Relaxed structures: P63/mmc Ta2AlC(0001) on F-43m BAs(110)

10 cells of Ta2AlC(0001) on 5 of BAs(110), with [14-50] along [1-11]; the film is strained by +4.3% and −4.9% in the plane and +0.7% along its normal. The learned potential PET-MAD placed the film on the substrate, for up to three pairs of terminations. DFT then relaxed up to 6 Å on each side of the interface, with the rest of the substrate held and the rest of the film rigid, and the same atoms of each slab alone.

The interface (20 Al, 70 As, 70 B, 20 C and 40 Ta atoms), relaxed in r2SCAN+rVV10:
220
Lattice="-6.7606 4.7805 0 -3.3803 -9.5609 0 0 0 50.4" pbc="T T F"
As -3.384 -8.444 7.21
As -6.764 -3.664 7.21
As -3.384 -3.664 7.21
As -6.764 1.116 7.21
As -3.384 1.116 7.21
B -5.073 -7.442 7.737
B -8.454 -2.662 7.737
B -5.073 -2.662 7.737
B -1.693 -2.662 7.737
B -5.073 2.119 7.737
B -6.762 -4.785 9.036
B -3.381 -4.785 9.036
B -6.762 -0.005 9.036
B -3.381 -0.005 9.036
B -0.001 -0.005 9.036
As -8.451 -5.95 9.052
As -5.071 -5.95 9.052
As -8.451 -1.169 9.052
As -5.071 -1.169 9.052
As -1.69 -1.169 9.052
As -3.378 -8.373 10.738
As -6.758 -3.592 10.738
As -3.378 -3.592 10.738
As -6.758 1.188 10.738
As -3.378 1.188 10.738
B -5.068 -7.178 10.754
B -8.448 -2.397 10.754
B -5.068 -2.397 10.754
B -1.688 -2.397 10.754
B -5.068 2.383 10.754
As -5.07 -5.976 12.43
B -6.761 -4.781 12.43
B -3.38 -4.781 12.43
As -8.451 -1.195 12.43
As -5.07 -1.195 12.43
As -1.69 -1.195 12.43
B -6.761 0 12.43
B -3.38 0 12.43
B 0 0 12.43
As -5.07 3.585 12.43
As -3.38 -8.366 14.12
B -5.07 -7.171 14.12
As -6.761 -3.585 14.12
As -3.38 -3.585 14.12
B -8.451 -2.39 14.12
B -5.07 -2.39 14.12
B -1.69 -2.39 14.12
As -6.761 1.195 14.12
As -3.38 1.195 14.12
B -5.07 2.39 14.12
As -5.07 -5.976 15.81
B -6.761 -4.781 15.81
B -3.38 -4.781 15.81
As -8.451 -1.195 15.81
As -5.07 -1.195 15.81
As -1.69 -1.195 15.81
B -6.761 0 15.81
B -3.38 0 15.81
B 0 0 15.81
As -5.07 3.585 15.81
As -3.38 -8.366 17.5
B -5.07 -7.171 17.5
As -6.761 -3.585 17.5
As -3.38 -3.585 17.5
B -8.451 -2.39 17.5
B -5.07 -2.39 17.5
B -1.69 -2.39 17.5
As -6.761 1.195 17.5
As -3.38 1.195 17.5
B -5.07 2.39 17.5
As -5.07 -5.976 19.19
B -6.761 -4.781 19.19
B -3.38 -4.781 19.19
As -8.451 -1.195 19.19
As -5.07 -1.195 19.19
As -1.69 -1.195 19.19
B -6.761 0 19.19
B -3.38 0 19.19
B 0 0 19.19
As -5.07 3.585 19.19
As -3.38 -8.366 20.881
B -5.07 -7.171 20.881
As -6.761 -3.585 20.881
As -3.38 -3.585 20.881
B -8.451 -2.39 20.881
B -5.07 -2.39 20.881
B -1.69 -2.39 20.881
As -6.761 1.195 20.881
As -3.38 1.195 20.881
B -5.07 2.39 20.881
As -5.07 -5.976 22.571
B -6.761 -4.781 22.571
B -3.38 -4.781 22.571
As -8.451 -1.195 22.571
As -5.07 -1.195 22.571
As -1.69 -1.195 22.571
B -6.761 0 22.571
B -3.38 0 22.571
B 0 0 22.571
As -5.07 3.585 22.571
As -3.38 -8.366 24.261
B -5.07 -7.171 24.261
As -6.761 -3.585 24.261
As -3.38 -3.585 24.261
B -8.451 -2.39 24.261
B -5.07 -2.39 24.261
B -1.69 -2.39 24.261
As -6.761 1.195 24.261
As -3.38 1.195 24.261
B -5.07 2.39 24.261
As -5.092 -5.97 25.949
B -6.774 -4.769 25.936
B -3.402 -4.787 25.941
As -8.474 -1.185 25.933
As -5.06 -1.169 25.923
As -1.681 -1.206 25.926
B -6.761 -0.013 25.957
B -3.364 0.002 25.98
B -0.009 0.001 25.972
As -5.074 3.569 25.955
B -1.675 -2.482 27.544
B -5.094 -7.156 27.637
As -3.408 -3.583 27.623
As -6.785 -3.513 27.58
B -8.509 -2.385 27.587
B -5.072 -2.363 27.562
B -5.058 2.345 27.629
As -3.43 -8.351 27.685
As -6.732 1.12 27.7
As -3.36 1.171 27.731
As -8.435 -5.891 29.203
B -6.824 -4.606 29.222
As -1.597 -1.327 29.164
As -5.186 -5.912 29.35
As -8.554 -1.228 29.298
B -3.396 -9.548 29.396
B -3.407 -4.582 29.39
As -5.059 -1.363 29.378
B -6.745 0.031 29.529
B -3.277 0.099 29.561
Ta -3.428 -5.539 31.44
Ta -7.122 -1.671 31.442
Ta -7.818 1.138 31.415
Ta -5.759 -7.448 31.513
Ta -6.502 -4.592 31.476
Ta -9.52 -3.599 31.484
Ta -4.121 -2.74 31.489
Ta -1.732 -0.698 31.506
Ta -4.78 0.233 31.487
Ta -5.457 3.034 31.634
C -8.255 -4.85 32.726
C -2.827 -3.928 32.731
C -5.886 -2.956 32.704
C -8.893 -1.986 32.727
C -3.547 -1.061 32.698
C -6.581 -0.085 32.735
C -7.263 2.764 32.735
C -4.494 -8.665 32.751
C -5.208 -5.831 32.761
C -4.181 1.815 32.764
Ta -3.92 -7.06 33.997
Ta -6.981 -6.12 34.006
Ta -4.61 -4.201 34.001
Ta -7.643 -3.238 33.99
Ta -2.275 -2.283 33.981
Ta -5.294 -1.334 34.001
Ta -8.338 -0.367 33.996
Ta -2.935 0.567 34.003
Ta -6.001 1.501 34.03
Ta -6.66 4.401 34.013
Al -5.705 -7.338 36.236
Al -3.339 -5.426 36.236
Al -6.381 -4.47 36.236
Al -9.424 -3.514 36.236
Al -4.015 -2.558 36.236
Al -7.057 -1.601 36.236
Al -1.649 -0.645 36.236
Al -4.691 0.311 36.236
Al -7.733 1.267 36.236
Al -5.367 3.179 36.236
Ta -3.933 -7.048 38.47
Ta -6.975 -6.092 38.47
Ta -4.609 -4.18 38.47
Ta -7.651 -3.224 38.47
Ta -2.243 -2.268 38.47
Ta -5.285 -1.312 38.47
Ta -8.327 -0.356 38.47
Ta -2.919 0.6 38.47
Ta -5.961 1.557 38.47
Ta -6.637 4.425 38.47
C -4.511 -8.658 39.74
C -5.187 -5.79 39.74
C -8.229 -4.834 39.74
C -2.821 -3.878 39.74
C -5.863 -2.921 39.74
C -8.905 -1.965 39.74
C -3.497 -1.009 39.74
C -6.539 -0.053 39.74
C -4.173 1.859 39.74
C -7.215 2.815 39.74
Ta -5.765 -7.404 40.997
Ta -3.398 -5.491 40.997
Ta -6.441 -4.535 40.997
Ta -9.483 -3.579 40.997
Ta -4.075 -2.623 40.997
Ta -7.117 -1.667 40.997
Ta -1.708 -0.711 40.997
Ta -4.751 0.245 40.997
Ta -7.793 1.201 40.997
Ta -5.427 3.113 40.997
Al -3.981 -7.096 43.225
Al -7.023 -6.14 43.225
Al -4.657 -4.228 43.225
Al -7.699 -3.272 43.225
Al -2.291 -2.316 43.225
Al -5.333 -1.36 43.225
Al -8.375 -0.404 43.225
Al -2.967 0.552 43.225
Al -6.009 1.508 43.225
Al -6.685 4.377 43.225

The strained slab of P63/mmc Ta2AlC(0001) alone (20 Al, 20 C and 40 Ta atoms), relaxed in r2SCAN+rVV10:
80
Lattice="-6.7606 4.7805 0 -3.3803 -9.5609 0 0 0 25.6" pbc="T T F"
Ta -5.83 -7.451 6.976
Ta -3.463 -5.539 6.976
Ta -6.506 -4.583 6.976
Ta -9.548 -3.627 6.976
Ta -4.139 -2.671 6.976
Ta -7.182 -1.715 6.976
Ta -1.773 -0.758 6.976
Ta -4.816 0.198 6.976
Ta -7.858 1.154 6.976
Ta -5.492 3.066 6.976
C -4.575 -8.701 8.188
C -5.251 -5.833 8.188
C -8.294 -4.877 8.188
C -2.885 -3.921 8.188
C -5.928 -2.964 8.188
C -8.97 -2.008 8.188
C -3.561 -1.052 8.188
C -6.604 -0.096 8.188
C -4.237 1.816 8.188
C -7.28 2.772 8.188
Ta -3.995 -7.088 9.454
Ta -7.037 -6.132 9.454
Ta -4.671 -4.22 9.454
Ta -7.713 -3.264 9.454
Ta -2.305 -2.307 9.454
Ta -5.347 -1.351 9.454
Ta -8.389 -0.395 9.454
Ta -2.981 0.561 9.454
Ta -6.023 1.517 9.454
Ta -6.699 4.385 9.454
Al -5.75 -7.355 11.693
Al -3.384 -5.443 11.693
Al -6.427 -4.487 11.693
Al -9.469 -3.531 11.693
Al -4.06 -2.575 11.693
Al -7.103 -1.619 11.693
Al -1.694 -0.663 11.693
Al -4.736 0.294 11.693
Al -7.779 1.25 11.693
Al -5.412 3.162 11.693
Ta -3.978 -7.065 13.927
Ta -7.021 -6.109 13.927
Ta -4.654 -4.197 13.927
Ta -7.697 -3.241 13.927
Ta -2.288 -2.285 13.927
Ta -5.33 -1.329 13.927
Ta -8.373 -0.373 13.927
Ta -2.964 0.583 13.927
Ta -6.006 1.539 13.927
Ta -6.682 4.408 13.927
C -4.556 -8.675 15.197
C -5.232 -5.807 15.197
C -8.274 -4.851 15.197
C -2.866 -3.895 15.197
C -5.908 -2.939 15.197
C -8.95 -1.983 15.197
C -3.542 -1.027 15.197
C -6.584 -0.07 15.197
C -4.218 1.842 15.197
C -7.26 2.798 15.197
Ta -5.81 -7.421 16.454
Ta -3.444 -5.509 16.454
Ta -6.486 -4.553 16.454
Ta -9.528 -3.596 16.454
Ta -4.12 -2.64 16.454
Ta -7.162 -1.684 16.454
Ta -1.754 -0.728 16.454
Ta -4.796 0.228 16.454
Ta -7.838 1.184 16.454
Ta -5.472 3.096 16.454
Al -4.026 -7.114 18.682
Al -7.068 -6.158 18.682
Al -4.702 -4.245 18.682
Al -7.744 -3.289 18.682
Al -2.336 -2.333 18.682
Al -5.378 -1.377 18.682
Al -8.42 -0.421 18.682
Al -3.012 0.535 18.682
Al -6.054 1.491 18.682
Al -6.73 4.359 18.682

The interface (20 Al, 70 As, 70 B, 20 C and 40 Ta atoms), relaxed in r2SCAN+rVV10:
220
Lattice="-6.7606 4.7805 0 -3.3803 -9.5609 0 0 0 50.4" pbc="T T F"
As -3.384 -8.444 7.255
As -6.764 -3.664 7.255
As -3.384 -3.664 7.255
As -6.764 1.116 7.255
As -3.384 1.116 7.255
B -5.073 -7.442 7.782
B -8.454 -2.662 7.782
B -5.073 -2.662 7.782
B -1.693 -2.662 7.782
B -5.073 2.119 7.782
As -8.451 -5.95 9.097
As -5.071 -5.95 9.097
B -6.762 -4.785 9.081
B -3.381 -4.785 9.081
As -8.451 -1.169 9.097
As -5.071 -1.169 9.097
As -1.69 -1.169 9.097
B -6.762 -0.005 9.081
B -3.381 -0.005 9.081
B -0.001 -0.005 9.081
As -3.378 -8.373 10.783
B -5.068 -7.178 10.8
As -6.758 -3.592 10.783
As -3.378 -3.592 10.783
B -8.448 -2.397 10.8
B -5.068 -2.397 10.8
B -1.688 -2.397 10.8
As -6.758 1.188 10.783
As -3.378 1.188 10.783
B -5.068 2.383 10.8
As -5.07 -5.976 12.475
B -6.761 -4.781 12.475
B -3.38 -4.781 12.475
As -8.451 -1.195 12.475
As -5.07 -1.195 12.475
As -1.69 -1.195 12.475
B -6.761 0 12.475
B -3.38 0 12.475
B 0 0 12.475
As -5.07 3.585 12.475
As -3.38 -8.366 14.165
B -5.07 -7.171 14.165
As -6.761 -3.585 14.165
As -3.38 -3.585 14.165
B -8.451 -2.39 14.165
B -5.07 -2.39 14.165
B -1.69 -2.39 14.165
As -6.761 1.195 14.165
As -3.38 1.195 14.165
B -5.07 2.39 14.165
As -5.07 -5.976 15.855
B -6.761 -4.781 15.855
B -3.38 -4.781 15.855
As -8.451 -1.195 15.855
As -5.07 -1.195 15.855
As -1.69 -1.195 15.855
B -6.761 0 15.855
B -3.38 0 15.855
B 0 0 15.855
As -5.07 3.585 15.855
As -3.38 -8.366 17.545
B -5.07 -7.171 17.545
As -6.761 -3.585 17.545
As -3.38 -3.585 17.545
B -8.451 -2.39 17.545
B -5.07 -2.39 17.545
B -1.69 -2.39 17.545
As -6.761 1.195 17.545
As -3.38 1.195 17.545
B -5.07 2.39 17.545
As -5.07 -5.976 19.236
B -6.761 -4.781 19.236
B -3.38 -4.781 19.236
As -8.451 -1.195 19.236
As -5.07 -1.195 19.236
As -1.69 -1.195 19.236
B -6.761 0 19.236
B -3.38 0 19.236
B 0 0 19.236
As -5.07 3.585 19.236
As -3.38 -8.366 20.926
B -5.07 -7.171 20.926
As -6.761 -3.585 20.926
As -3.38 -3.585 20.926
B -8.451 -2.39 20.926
B -5.07 -2.39 20.926
B -1.69 -2.39 20.926
As -6.761 1.195 20.926
As -3.38 1.195 20.926
B -5.07 2.39 20.926
As -5.07 -5.976 22.616
B -6.761 -4.781 22.616
B -3.38 -4.781 22.616
As -8.451 -1.195 22.616
As -5.07 -1.195 22.616
As -1.69 -1.195 22.616
B -6.761 0 22.616
B -3.38 0 22.616
B 0 0 22.616
As -5.07 3.585 22.616
As -3.38 -8.366 24.306
B -5.07 -7.171 24.306
As -6.761 -3.585 24.306
As -3.38 -3.585 24.306
B -8.451 -2.39 24.306
B -5.07 -2.39 24.306
B -1.69 -2.39 24.306
As -6.761 1.195 24.306
As -3.38 1.195 24.306
B -5.07 2.39 24.306
As -8.433 -5.963 25.975
As -5.064 -5.973 26.007
B -10.132 -4.78 26.011
B -6.754 -4.769 26.009
B -3.381 -4.784 25.999
As -8.453 -1.203 25.994
As -5.072 -1.189 25.973
As -1.688 -1.189 25.979
B -6.759 -0.011 25.977
B -3.373 0.001 25.993
B -5.082 -2.383 27.637
B -1.673 -2.427 27.608
As -6.734 1.215 27.626
B -5.053 2.365 27.603
As -3.367 -8.378 27.74
B -5.057 -7.198 27.687
As -6.755 -3.58 27.719
As -3.412 -3.56 27.67
B -8.443 -2.385 27.702
As -3.355 1.184 27.702
As -1.698 -1.294 29.303
As -5.067 -1.147 29.272
As -8.429 -1.021 29.263
B -6.691 0.141 29.337
As -5.035 3.524 29.282
As -5.078 -6.01 29.421
B -6.809 -4.751 29.424
B -3.429 -4.69 29.369
B -3.32 -0.036 29.353
B -0.007 -0.013 29.468
Al -3.642 -8.032 31.284
Al -4.178 -4.436 31.437
Al -7.326 -4.004 31.419
Al -2.082 -2.714 31.417
Al -6.236 0.815 31.381
Al -3.989 2.7 31.444
Al -5.228 -1.937 31.547
Al -2.973 0.144 31.466
Al -6.552 3.762 31.518
Al -8.238 -1.214 31.598
Ta -5.137 -6.51 33.592
Ta -8.857 -2.734 33.64
Ta -3.439 -1.717 33.627
Ta -1.106 0.205 33.634
Ta -8.168 -5.525 33.663
Ta -2.713 -4.588 33.682
Ta -5.762 -3.647 33.653
Ta -6.493 -0.775 33.68
Ta -4.178 1.155 33.656
Ta -7.154 2.119 33.657
C -3.361 -6.221 34.873
C -6.379 -5.26 34.902
C -9.458 -4.303 34.929
C -4.011 -3.339 34.922
C -7.071 -2.403 34.912
C -1.665 -1.419 34.917
C -4.707 -0.475 34.922
C -7.728 0.494 34.939
C -2.362 1.458 34.888
C -5.39 2.411 34.936
Ta -3.954 -7.821 36.169
Ta -6.982 -6.864 36.177
Ta -4.616 -4.966 36.167
Ta -7.658 -4.004 36.186
Ta -2.249 -3.033 36.188
Ta -5.291 -2.092 36.187
Ta -8.343 -1.146 36.175
Ta -2.934 -0.167 36.175
Ta -5.972 0.78 36.198
Ta -6.652 3.659 36.194
Al -5.222 -6.604 38.41
Al -8.264 -5.648 38.41
Al -2.856 -4.692 38.41
Al -5.898 -3.736 38.41
Al -8.94 -2.78 38.41
Al -3.532 -1.823 38.41
Al -6.574 -0.867 38.41
Al -1.166 0.089 38.41
Al -4.208 1.045 38.41
Al -7.25 2.001 38.41
Ta -3.947 -7.849 40.621
Ta -6.989 -6.893 40.621
Ta -4.623 -4.981 40.621
Ta -7.665 -4.025 40.621
Ta -2.257 -3.069 40.621
Ta -5.299 -2.112 40.621
Ta -8.341 -1.156 40.621
Ta -2.933 -0.2 40.621
Ta -5.975 0.756 40.621
Ta -6.651 3.624 40.621
C -3.366 -6.236 41.896
C -6.408 -5.28 41.896
C -9.451 -4.324 41.896
C -4.042 -3.368 41.896
C -7.085 -2.412 41.896
C -1.676 -1.455 41.896
C -4.718 -0.499 41.896
C -7.76 0.457 41.896
C -2.352 1.413 41.896
C -5.394 2.369 41.896
Ta -5.166 -6.551 43.183
Ta -8.208 -5.595 43.183
Ta -2.799 -4.639 43.183
Ta -5.842 -3.682 43.183
Ta -8.884 -2.726 43.183
Ta -3.475 -1.77 43.183
Ta -6.518 -0.814 43.183
Ta -1.109 0.142 43.183
Ta -4.152 1.098 43.183
Ta -7.194 2.054 43.183

The strained slab of P63/mmc Ta2AlC(0001) alone (20 Al, 20 C and 40 Ta atoms), relaxed in r2SCAN+rVV10:
80
Lattice="-6.7606 4.7805 0 -3.3803 -9.5609 0 0 0 25.6" pbc="T T F"
Al -3.822 -7.697 6.93
Al -6.863 -6.741 6.93
Al -4.497 -4.829 6.93
Al -7.539 -3.872 6.93
Al -2.131 -2.916 6.93
Al -5.174 -1.96 6.93
Al -8.216 -1.004 6.93
Al -2.807 -0.048 6.93
Al -5.849 0.908 6.93
Al -6.525 3.777 6.93
Ta -5.09 -6.458 9.164
Ta -8.132 -5.502 9.164
Ta -2.724 -4.546 9.164
Ta -5.766 -3.59 9.164
Ta -8.808 -2.634 9.164
Ta -3.4 -1.678 9.164
Ta -6.442 -0.721 9.164
Ta -1.034 0.235 9.164
Ta -4.076 1.191 9.164
Ta -7.118 2.147 9.164
C -3.318 -6.175 10.421
C -6.361 -5.219 10.421
C -9.403 -4.263 10.421
C -3.994 -3.307 10.42
C -7.037 -2.351 10.42
C -1.628 -1.395 10.42
C -4.67 -0.438 10.42
C -7.713 0.518 10.421
C -2.304 1.474 10.421
C -5.346 2.43 10.421
Ta -3.91 -7.796 11.693
Ta -6.953 -6.84 11.693
Ta -4.587 -4.928 11.693
Ta -7.629 -3.971 11.693
Ta -2.22 -3.015 11.693
Ta -5.263 -2.059 11.693
Ta -8.305 -1.103 11.693
Ta -2.896 -0.147 11.693
Ta -5.939 0.809 11.693
Ta -6.615 3.677 11.693
Al -5.188 -6.576 13.909
Al -8.23 -5.62 13.909
Al -2.821 -4.663 13.909
Al -5.864 -3.707 13.909
Al -8.906 -2.751 13.909
Al -3.498 -1.795 13.909
Al -6.54 -0.839 13.909
Al -1.131 0.117 13.909
Al -4.173 1.073 13.909
Al -7.216 2.029 13.909
Ta -3.913 -7.821 16.12
Ta -6.955 -6.865 16.12
Ta -4.589 -4.953 16.12
Ta -7.631 -3.997 16.12
Ta -2.223 -3.04 16.12
Ta -5.265 -2.084 16.12
Ta -8.307 -1.128 16.12
Ta -2.899 -0.172 16.12
Ta -5.941 0.784 16.12
Ta -6.617 3.652 16.12
C -3.332 -6.208 17.395
C -6.374 -5.252 17.395
C -9.416 -4.296 17.395
C -4.008 -3.339 17.395
C -7.05 -2.383 17.395
C -1.642 -1.427 17.395
C -4.684 -0.471 17.395
C -7.726 0.485 17.395
C -2.318 1.441 17.395
C -5.36 2.397 17.395
Ta -5.131 -6.522 18.681
Ta -8.174 -5.566 18.681
Ta -2.765 -4.61 18.681
Ta -5.807 -3.654 18.681
Ta -8.85 -2.698 18.681
Ta -3.441 -1.742 18.681
Ta -6.483 -0.786 18.681
Ta -1.075 0.17 18.681
Ta -4.117 1.126 18.681
Ta -7.159 2.082 18.681
